Relaxed surfaces of Ta3B2 (P4/mbm)

Miller indices refer to the conventional cell with roughly a = 6.2 Å, c = 3.3 Å. A slab's termination, or an adsorbate's site, needn't be the most stable one. Unless it was free, the lattice is the bulk crystal's, which may come from another functional.

A (100) slab (12 B and 18 Ta atoms), relaxed in r2SCAN:
30
Lattice="3.2864 0 0 0 6.1831 0 0 0 32.5473" pbc="T T F"
Ta 1.643 4.034 7.619
B 0 2.545 8.087
Ta 0 0.033 8.406
B 0 3.856 9.3
Ta 1.643 1.962 9.673
Ta 1.643 5.11 10.526
B 0 0.649 10.951
Ta 0 3.088 11.646
B 0 5.505 12.299
Ta 1.643 1.082 12.73
Ta 1.643 4.178 13.636
B 0 2.41 14.06
Ta 0 6.175 14.727
B 0 3.753 15.396
Ta 1.643 1.989 15.82
Ta 1.643 5.081 16.727
B 0 0.661 17.151
Ta 0 3.084 17.821
B 0 5.502 18.487
Ta 1.643 1.087 18.911
Ta 1.643 4.174 19.818
B 0 2.413 20.248
Ta 0 6.179 20.902
B 0 3.741 21.596
Ta 1.643 2.019 22.022
Ta 1.643 5.054 22.874
B 0 0.765 23.247
Ta 0 3.124 24.141
B 0 5.636 24.46
Ta 1.643 0.942 24.928

A (201) slab (20 B and 30 Ta atoms), relaxed in r2SCAN:
50
Lattice="6.1831 0 0 0 9.024 0 0 0 24.8842" pbc="T T F"
B 3.794 2.847 7.596
B 5.481 7.359 7.596
Ta 4.304 0.416 7.729
Ta 4.97 4.928 7.729
Ta 6.159 2.404 7.874
Ta 3.116 6.916 7.874
B 2.446 1.919 8.318
Ta 2.064 4.315 8.327
B 0.646 6.431 8.318
Ta 1.028 8.827 8.327
B 5.517 0.748 9.713
B 3.758 5.26 9.713
Ta 4.198 2.821 9.928
Ta 5.076 7.333 9.928
Ta 3.095 0.263 10.169
Ta 6.18 4.775 10.169
Ta 1.111 2.224 10.489
Ta 1.98 6.736 10.489
B 2.417 4.325 10.672
B 0.674 8.837 10.672
B 5.522 3.128 11.961
B 3.753 7.64 11.961
Ta 5.1 0.717 12.119
Ta 4.174 5.229 12.119
Ta 3.092 2.669 12.442
Ta 0 7.181 12.442
Ta 2.009 0.109 12.765
Ta 1.083 4.621 12.765
B 0.661 2.21 12.923
B 2.431 6.722 12.923
B 3.766 1.013 14.212
B 5.509 5.525 14.212
Ta 5.072 3.114 14.395
Ta 4.203 7.626 14.395
Ta 0.004 0.563 14.715
Ta 3.088 5.075 14.715
Ta 1.985 2.517 14.956
Ta 1.107 7.029 14.956
B 2.425 0.078 15.172
B 0.666 4.59 15.172
Ta 4.12 1.023 16.557
B 3.738 3.419 16.566
Ta 5.155 5.535 16.557
B 5.537 7.931 16.566
Ta 0.024 2.934 17.011
Ta 3.067 7.446 17.011
Ta 1.213 0.41 17.155
Ta 1.879 4.922 17.155
B 2.389 2.491 17.288
B 0.702 7.003 17.288

A (110) slab (12 B and 18 Ta atoms), relaxed in r2SCAN with the first 10 atoms held:
30
Lattice="3.2864 0 0 0 8.7443 0 0 0 27.4168" pbc="T T F"
Ta 1.643 2.186 11.822
Ta 0 0 12.46
Ta 0 4.372 12.46
Ta 1.643 6.558 13.098
B 0 2.186 13.698
Ta 1.643 0.638 14.646
Ta 1.643 3.734 14.646
B 0 5.61 14.646
B 0 7.507 14.646
B 0 2.186 15.595
Ta 1.643 6.558 7.638
Ta 0 4.397 8.023
Ta 0 8.72 8.023
Ta 1.643 2.186 8.822
B 0 6.558 9.338
B 0 1.218 10.253
B 0 3.154 10.253
Ta 1.643 5.006 10.275
Ta 1.643 8.11 10.275
B 0 6.558 11.233
Ta 1.643 6.558 16.19
Ta 0 4.382 16.836
Ta 0 8.734 16.836
Ta 1.643 2.186 17.529
B 0 6.558 17.955
B 0 1.278 18.862
B 0 3.094 18.862
Ta 1.643 5.051 19.033
Ta 1.643 8.065 19.033
B 0 6.558 19.71

A (211) slab (40 B and 60 Ta atoms), relaxed in r2SCAN:
100
Lattice="9.024 0 0 -4.2366 13.1608 0 0 0 25.4792" pbc="T T F"
Ta 8.972 0.076 7.559
B 6.501 6.023 8.244
B -0.175 12.6 8.239
Ta -0.183 5.771 8.265
Ta 2.181 12.276 8.251
B 2.827 2.944 8.438
Ta 6.948 3.694 8.427
B 5.216 9.516 8.415
Ta 0.291 10.231 8.453
Ta 4.353 4.752 8.574
Ta -2.284 11.318 8.557
Ta 0.447 2.55 8.718
Ta 2.829 9.09 8.693
B 4.312 11.03 8.654
B 7.358 1.21 8.849
B 1.956 4.407 8.777
Ta 4.929 1.722 8.901
B 0.676 7.842 8.937
Ta -1.709 8.311 8.911
Ta 2.386 0.781 9.414
Ta 4.83 7.38 9.471
Ta 2.24 6.443 10.144
Ta 4.622 12.999 10.229
B 6.425 0.303 10.264
B -0.206 6.905 10.274
B 5.266 3.639 10.387
B -1.382 10.229 10.41
Ta 0.273 4.457 10.607
Ta 6.738 5.579 10.591
Ta 2.649 11.018 10.614
Ta 0.098 12.162 10.59
Ta 2.846 3.303 10.781
B 4.338 5.258 10.841
Ta 5.213 9.894 10.761
B -2.306 11.843 10.843
B 0.75 1.984 10.996
Ta 7.35 2.441 10.983
B 3.129 8.583 10.984
Ta 0.698 9.038 11.004
Ta 4.788 1.541 11.669
Ta -1.858 8.125 11.683
B 2.207 7.654 12.33
Ta 2.23 0.634 12.365
B -0.172 1.085 12.356
Ta 4.61 7.203 12.364
B -1.378 4.407 12.498
B 1.012 10.993 12.504
Ta 2.669 5.217 12.74
Ta 0.104 6.356 12.668
Ta 5.063 11.797 12.74
Ta 2.5 12.926 12.675
Ta 5.234 4.077 12.811
Ta -1.399 10.668 12.804
B 6.716 6.026 12.981
B 0.09 12.601 12.975
B 3.131 2.78 13.149
Ta 0.728 3.23 13.115
B 5.51 9.348 13.123
Ta 3.108 9.799 13.114
Ta 7.196 2.308 13.796
Ta 0.55 8.892 13.81
Ta 4.64 1.395 14.475
B 2.209 1.85 14.496
Ta -2.012 7.992 14.496
B 4.588 8.449 14.483
B 1 5.175 14.639
B 3.407 11.751 14.637
Ta 0.125 0.539 14.718
Ta 2.492 7.13 14.699
Ta -1.399 4.854 14.888
Ta 5.065 5.976 14.872
Ta 1.004 11.432 14.89
Ta -1.548 12.576 14.866
B 6.72 0.205 15.069
B 0.072 6.794 15.092
B 5.544 3.529 15.206
B -1.087 10.13 15.216
Ta 3.098 3.99 15.335
Ta 5.504 10.595 15.25
Ta 0.508 3.053 16.008
Ta 2.952 9.652 16.065
B 4.662 2.592 16.542
Ta 7.047 2.122 16.568
Ta 0.409 8.711 16.578
B -2.02 9.223 16.63
B 3.382 6.026 16.702
Ta 2.509 1.343 16.786
Ta 4.891 7.883 16.761
B -3.211 12.564 16.825
Ta 0.985 5.682 16.905
Ta 3.386 12.276 16.922
Ta 5.047 0.202 17.026
B 2.511 7.489 17.041
B 0.122 0.918 17.064
Ta -1.61 6.739 17.052
B -1.163 4.41 17.235
Ta 5.521 4.662 17.214
B 1.276 10.994 17.24
Ta -1.08 11.318 17.228
Ta 5.39 10.357 17.92

A (221) slab (24 B and 36 Ta atoms), relaxed in r2SCAN with the first 22 atoms held:
60
Lattice="8.7443 0 0 4.3721 7.8941 0 0 0 25.4101" pbc="T T F"
Ta 2.186 2.036 10.679
B 6.558 3.736 11.09
Ta 5.01 5.63 11.211
Ta 8.106 5.63 11.211
B 6.558 7.523 11.331
Ta 6.558 1.33 11.742
Ta 4.372 3.051 12.121
Ta 8.744 3.051 12.121
B 9.982 6.998 12.121
B 11.879 6.998 12.121
Ta 10.93 4.772 12.5
B 6.558 6.473 12.91
Ta 0.638 0.472 13.031
Ta 3.734 0.472 13.031
B 2.186 2.366 13.151
Ta 6.558 4.066 13.562
B 5.61 1.84 13.941
B 7.507 1.84 13.941
Ta 4.372 5.787 13.941
Ta 8.744 5.787 13.941
Ta 10.93 7.509 14.32
B 2.186 1.315 14.731
B 10.93 6.148 7.597
Ta 5.115 0.202 7.709
Ta 8.001 0.202 7.709
B 6.558 1.896 7.907
Ta 2.186 3.758 8.232
Ta 4.411 5.506 8.391
Ta 8.706 5.506 8.391
B 1.289 1.497 8.53
B 3.083 1.497 8.53
Ta 6.558 7.204 8.962
Ta 4.998 2.876 9.338
Ta 8.118 2.876 9.338
B 6.558 0.927 9.4
B 6.558 4.802 9.515
Ta 10.93 6.474 9.958
Ta 4.364 0.307 10.305
Ta 8.753 0.307 10.305
B 3.147 4.274 10.276
B 9.969 4.274 10.276
Ta 3.735 3.221 14.874
Ta 9.381 3.221 14.874
B 10.93 5.115 15.009
Ta 6.558 6.799 15.27
B 5.588 4.575 15.745
B 7.529 4.575 15.745
Ta 4.383 0.626 15.892
Ta 8.734 0.626 15.892
Ta 6.558 2.371 16.077
B 10.93 4.082 16.628
Ta 3.789 5.936 16.677
Ta 9.328 5.936 16.677
B 10.93 7.815 16.658
Ta 2.186 1.63 17.08
B 5.699 7.274 17.433
B 7.418 7.274 17.433
Ta 4.375 3.342 17.552
Ta 8.742 3.342 17.552
Ta 6.558 5.169 17.771

A (111) slab (32 B and 48 Ta atoms), relaxed in r2SCAN:
80
Lattice="7.0022 0 0 -3.0848 13.6605 0 0 0 25.408" pbc="T T F"
B 2.085 0.059 7.668
B 3.121 1.388 7.66
Ta 0.978 2.007 7.991
Ta -0.618 8.892 8.001
B 6.073 3.547 8.161
B 4.581 10.328 8.152
Ta -0.313 11.548 8.634
Ta 5.36 1.209 8.66
Ta 1.155 4.711 8.694
Ta 3.895 8.043 8.675
Ta 3.689 3.385 8.786
Ta 5.621 5.804 8.833
Ta 2.252 10.289 8.825
Ta -2.817 12.711 8.768
B 3.315 5.718 9.489
B 1.856 12.536 9.513
Ta 1.384 7.289 9.74
Ta 2.964 0.431 9.806
B 0.255 9.464 10.042
B 0.565 1.115 10.08
B 1.761 2.609 10.094
B -0.978 7.921 10.058
Ta -0.564 3.235 10.505
Ta -2.071 10.073 10.5
B 2.998 11.625 10.646
B 4.492 4.777 10.653
Ta 5.659 0.259 11.376
Ta 3.905 2.468 11.395
Ta 2.173 4.676 11.383
Ta -0.361 5.882 11.379
Ta 4.104 7.084 11.382
Ta 2.384 9.295 11.369
Ta 0.656 11.506 11.372
Ta -1.889 12.715 11.385
B 1.783 6.971 12.136
B 3.331 0.138 12.162
Ta 1.363 1.696 12.324
Ta -0.157 8.532 12.3
B 6.034 2.33 12.709
B 0.231 3.832 12.712
B 4.519 9.163 12.696
B -1.284 10.665 12.699
Ta 4.907 4.463 13.108
Ta 3.387 11.299 13.084
B 1.419 12.857 13.246
B 2.967 6.023 13.272
Ta 6.639 0.28 14.023
Ta 4.094 1.489 14.036
Ta 2.366 3.699 14.039
Ta 0.647 5.911 14.026
Ta 5.111 7.113 14.029
Ta 2.578 8.319 14.025
Ta 0.845 10.527 14.013
Ta -0.909 12.736 14.031
B 1.752 1.37 14.762
B 0.258 8.218 14.755
Ta -0.181 2.921 14.908
Ta -1.688 9.76 14.903
B 2.99 10.386 15.314
B 4.185 11.88 15.328
B 4.495 3.531 15.366
B 5.728 5.074 15.35
Ta 1.786 12.564 15.602
Ta 3.366 5.706 15.668
B 2.895 0.459 15.895
B 1.435 7.277 15.919
Ta 0.565 0.284 16.64
Ta 2.498 2.706 16.583
Ta -0.871 7.191 16.575
Ta 1.061 9.61 16.622
Ta 0.855 4.952 16.733
Ta 3.596 8.284 16.714
Ta -0.61 11.786 16.748
Ta 5.064 1.447 16.773
B -1.323 9.448 17.247
B 0.169 2.667 17.256
Ta 5.369 4.103 17.407
Ta 3.772 10.988 17.417
B 1.629 11.607 17.748
B 2.665 12.936 17.74

A (301) slab (24 B and 36 Ta atoms), relaxed in r2SCAN:
60
Lattice="6.1831 0 0 0 11.6376 0 0 0 25.6398" pbc="T T F"
B 3.746 8.555 7.712
Ta 6.114 8.478 8.025
Ta 2.267 10.242 8.089
Ta 4.3 6.368 8.207
B 5.49 4.303 8.454
B 2.364 7.934 8.569
Ta 3.114 3.919 8.823
Ta 1.009 5.882 8.908
Ta 4.974 1.97 9.045
B 3.766 11.503 9.32
B 0.64 3.539 9.359
Ta 0.011 11.118 9.62
Ta 2.039 1.453 9.744
Ta 4.21 9.154 9.928
B 5.517 7.073 10.084
B 2.411 10.781 10.357
Ta 3.086 6.685 10.625
Ta 1.097 8.701 10.554
Ta 5.067 4.721 10.76
B 3.747 2.656 10.941
B 0.666 6.357 11.196
Ta 1.974 4.253 11.425
Ta 6.175 2.265 11.477
Ta 4.186 0.303 11.601
B 5.531 9.869 11.833
B 2.418 1.92 12.062
Ta 1.087 11.472 12.323
Ta 5.094 7.515 12.448
Ta 3.089 9.496 12.396
B 3.746 5.417 12.696
B 0.654 9.144 12.944
Ta 6.181 5.065 13.244
Ta 2.002 7.046 13.191
Ta 4.179 3.089 13.317
B 5.51 1.003 13.577
B 2.439 4.692 13.807
Ta 1.094 2.62 14.038
Ta 3.083 0.659 14.163
Ta 5.066 10.308 14.215
B 3.758 8.204 14.444
B 0.655 0.267 14.699
Ta 1.975 9.84 14.88
Ta 6.177 7.876 15.015
Ta 4.188 5.86 15.086
B 5.503 3.781 15.283
B 2.425 7.488 15.556
Ta 1.119 5.408 15.712
Ta 5.13 1.471 15.896
Ta 3.103 3.443 16.02
B 0.674 3.058 16.32
B 3.732 11.022 16.281
Ta 1.882 0.954 16.595
Ta 4.1 8.679 16.732
Ta 0.023 10.643 16.817
B 5.456 6.627 17.071
B 2.399 10.258 17.186
Ta 1.209 8.193 17.433
Ta 5.358 4.319 17.551
Ta 3.022 6.083 17.614
B 0.654 6.006 17.928

A (210) slab (32 B and 48 Ta atoms), relaxed in r2SCAN:
80
Lattice="3.2864 0 0 0 27.6519 0 0 0 25.9607" pbc="T T F"
Ta 0 26.243 7.531
B 0 6.505 8.02
B 0 20.336 7.999
B 0 9.906 8.211
B 0 23.791 8.173
Ta 1.643 22.106 8.342
Ta 1.643 8.258 8.36
Ta 0 2.751 8.68
Ta 0 16.547 8.729
Ta 1.643 0.427 8.812
Ta 1.643 5.083 8.898
Ta 1.643 14.315 8.886
Ta 1.643 18.917 8.886
Ta 1.643 11.139 9.305
Ta 1.643 24.989 9.331
B 0 23.178 9.837
B 0 9.351 9.868
B 0 26.743 9.911
B 0 12.966 9.962
Ta 0 20.747 10.246
Ta 0 6.92 10.263
B 0 0.926 10.484
B 0 14.757 10.5
B 0 4.423 10.628
B 0 18.242 10.629
Ta 1.643 2.678 11.034
Ta 1.643 16.5 11.067
Ta 1.643 8.805 11.54
Ta 1.643 22.617 11.544
Ta 0 11.097 11.595
Ta 0 24.903 11.629
Ta 1.643 13.366 11.737
Ta 1.643 27.167 11.692
Ta 1.643 5.577 12.078
Ta 1.643 19.405 12.064
B 0 3.811 12.443
B 0 17.651 12.467
B 0 7.374 12.68
B 0 21.209 12.67
Ta 0 1.374 12.963
Ta 0 15.217 12.998
B 0 9.217 13.281
B 0 23.034 13.291
B 0 12.781 13.518
B 0 26.592 13.494
Ta 1.643 11.014 13.883
Ta 1.643 24.838 13.897
Ta 1.643 3.225 14.224
Ta 1.643 17.076 14.269
Ta 0 19.34 14.331
Ta 0 5.494 14.366
Ta 1.643 7.786 14.421
Ta 1.643 21.626 14.417
Ta 1.643 0.091 14.894
Ta 1.643 13.913 14.927
B 0 12.168 15.332
B 0 26.001 15.332
B 0 1.834 15.46
B 0 15.665 15.477
Ta 0 9.671 15.697
Ta 0 23.496 15.715
B 0 3.626 15.998
B 0 17.5 16.05
B 0 7.24 16.092
B 0 21.065 16.124
Ta 1.643 19.254 16.63
Ta 1.643 5.452 16.655
Ta 1.643 2.276 17.075
Ta 1.643 11.508 17.062
Ta 1.643 16.165 17.149
Ta 1.643 25.326 17.075
Ta 0 0.044 17.232
Ta 0 13.84 17.281
Ta 1.643 8.333 17.6
Ta 1.643 22.137 17.619
B 0 6.685 17.75
B 0 20.452 17.787
B 0 10.086 17.94
B 0 23.907 17.961
Ta 0 18 18.43

A (101) slab (16 B and 24 Ta atoms), relaxed in r2SCAN with the first 16 atoms held:
40
Lattice="6.1831 0 0 0 7.0022 0 0 0 26.3087" pbc="T T F"
B 2.421 2.493 10.982
Ta 5.088 5.619 11.181
Ta 1.997 4.823 11.604
B 5.512 0.947 11.803
Ta 3.092 0.355 12.118
B 0.671 6.765 12.432
Ta 4.186 2.889 12.631
Ta 1.095 2.093 13.055
B 3.762 5.219 13.254
Ta 0 4.627 13.569
B 2.421 4.035 13.883
Ta 5.088 0.159 14.082
Ta 1.997 6.365 14.506
B 5.512 2.489 14.705
Ta 3.092 1.897 15.02
B 0.671 1.305 15.334
B 3.75 2.157 7.69
Ta 6.093 1.299 7.832
B 2.42 1.125 8.125
Ta 5.019 3.972 8.372
Ta 2.049 3.256 8.772
Ta 3.089 5.897 9.027
B 5.503 6.328 8.964
B 0.656 5.194 9.476
Ta 4.202 1.288 9.807
Ta 1.111 0.54 10.134
B 3.758 3.702 10.339
Ta 6.177 3.075 10.659
Ta 4.186 4.417 15.53
Ta 1.114 3.655 15.885
B 3.742 6.791 16.163
Ta 6.176 6.154 16.472
B 2.423 5.56 16.758
Ta 5.141 1.723 16.987
Ta 1.917 0.931 17.383
B 5.539 4.016 17.7
Ta 3.082 3.443 17.982
B 0.723 2.945 18.095
Ta 4.143 5.986 18.265
Ta 1.176 5.156 18.66

A (001) slab (16 B and 24 Ta atoms), relaxed in r2SCAN with the first 20 atoms held:
40
Lattice="6.1831 0 0 0 6.1831 0 0 0 26.4023" pbc="T T F"
Ta 0 0 10.736
B 3.762 0.671 10.736
B 0.671 2.421 10.736
Ta 3.092 3.092 10.736
B 5.512 3.762 10.736
B 2.421 5.512 10.736
Ta 1.997 1.095 12.38
Ta 5.088 1.997 12.38
Ta 1.095 4.186 12.38
Ta 4.186 5.088 12.38
Ta 0 0 14.023
B 3.762 0.671 14.023
B 0.671 2.421 14.023
Ta 3.092 3.092 14.023
B 5.512 3.762 14.023
B 2.421 5.512 14.023
Ta 1.997 1.095 15.666
Ta 5.088 1.997 15.666
Ta 1.095 4.186 15.666
Ta 4.186 5.088 15.666
Ta 0 0 7.409
Ta 3.092 3.092 7.409
B 3.704 0.613 7.584
B 0.613 2.479 7.584
B 5.571 3.704 7.584
B 2.479 5.571 7.584
Ta 1.96 1.131 9.076
Ta 5.052 1.96 9.076
Ta 1.131 4.223 9.076
Ta 4.223 5.052 9.076
Ta 0 0 17.316
B 3.766 0.674 17.334
B 0.674 2.417 17.334
Ta 3.092 3.092 17.316
B 5.509 3.766 17.334
B 2.417 5.509 17.334
Ta 2.013 1.079 18.874
Ta 5.104 2.013 18.874
Ta 1.079 4.17 18.874
Ta 4.17 5.104 18.874

A (310) slab (24 B and 36 Ta atoms), relaxed in r2SCAN:
60
Lattice="3.2864 0 0 0 19.5528 0 0 0 25.7833" pbc="T T F"
Ta 1.643 11.373 7.73
B 0 17.493 7.708
Ta 1.643 8.178 7.829
Ta 0 13.633 7.901
Ta 0 3.92 7.986
B 0 6.531 8.08
B 0 1.332 8.34
Ta 1.643 19.201 8.285
Ta 1.643 15.966 8.391
B 0 9.891 8.626
B 0 11.629 9.39
Ta 1.643 5.577 9.489
Ta 1.643 2.39 9.627
B 0 0.521 9.91
Ta 0 7.87 9.997
B 0 15.069 10.028
Ta 0 17.597 9.991
Ta 1.643 13.278 10.207
B 0 4.042 10.447
Ta 1.643 10.104 10.424
B 0 5.74 11.336
Ta 1.643 19.271 11.532
Ta 1.643 16.019 11.61
B 0 14.228 11.773
Ta 0 1.97 11.915
Ta 0 11.759 11.925
B 0 9.234 12.071
Ta 1.643 7.409 12.196
Ta 1.643 4.191 12.297
B 0 17.715 12.461
B 0 19.435 13.322
Ta 1.643 13.407 13.486
Ta 1.643 10.188 13.588
B 0 8.364 13.713
Ta 0 5.838 13.858
Ta 0 15.627 13.869
B 0 3.37 14.01
Ta 1.643 1.579 14.173
Ta 1.643 17.879 14.251
B 0 11.858 14.447
B 0 13.556 15.337
Ta 1.643 7.494 15.359
Ta 1.643 4.32 15.576
Ta 0 0.001 15.792
B 0 2.528 15.756
Ta 0 9.728 15.786
B 0 17.076 15.873
Ta 1.643 15.207 16.157
Ta 1.643 12.021 16.294
B 0 5.969 16.393
B 0 7.707 17.157
Ta 1.643 1.631 17.392
B 0 16.265 17.443
Ta 1.643 17.949 17.498
B 0 11.066 17.703
Ta 0 13.677 17.798
Ta 0 3.964 17.882
Ta 1.643 9.419 17.955
B 0 0.105 18.075
Ta 1.643 6.225 18.053
